Relaxed surfaces of Zr4TlC3 (P63/mmc)

Miller indices refer to the conventional cell with roughly a = 3.4 Å, c = 25.8 Å. A slab's termination, or an adsorbate's site, needn't be the most stable one. Unless it was free, the lattice is the bulk crystal's, which may come from another functional.

A (0001) slab with Tl beyond the crystal's formula (C6Tl3Zr8), relaxed in r2SCAN:
17
Lattice="3.3704 0 0 -1.6852 2.9188 0 0 0 40.723" pbc="T T F"
Tl 1.685 0.973 7.442
Zr 0 0 10.022
C 0 1.946 11.157
Zr 1.685 0.973 12.629
C 0 0 13.937
Zr 0 1.946 15.225
C 1.685 0.973 16.718
Zr 0 0 17.838
Tl 0 1.946 20.361
Zr 0 0 22.885
C 1.685 0.973 24.005
Zr 0 1.946 25.498
C 0 0 26.786
Zr 1.685 0.973 28.094
C 0 1.946 29.566
Zr 0 0 30.701
Tl 1.685 0.973 33.281

A (0001) slab with C3Zr4 beyond the crystal's formula (C9Tl2Zr12), relaxed in r2SCAN:
23
Lattice="3.3704 0 0 -1.6852 2.9188 0 0 0 48.5392" pbc="T T F"
Zr 0 0 7.512
C 0 1.946 8.608
Zr 1.685 0.973 10.11
C 0 0 11.41
Zr 0 1.946 12.703
C 1.685 0.973 14.193
Zr 0 0 15.315
Tl 0 1.946 17.838
Zr 0 0 20.361
C 1.685 0.973 21.486
Zr 0 1.946 22.971
C 0 0 24.27
Zr 1.685 0.973 25.568
C 0 1.946 27.053
Zr 0 0 28.178
Tl 1.685 0.973 30.701
Zr 0 0 33.225
C 0 1.946 34.346
Zr 1.685 0.973 35.836
C 0 0 37.13
Zr 0 1.946 38.43
C 1.685 0.973 39.932
Zr 0 0 41.027
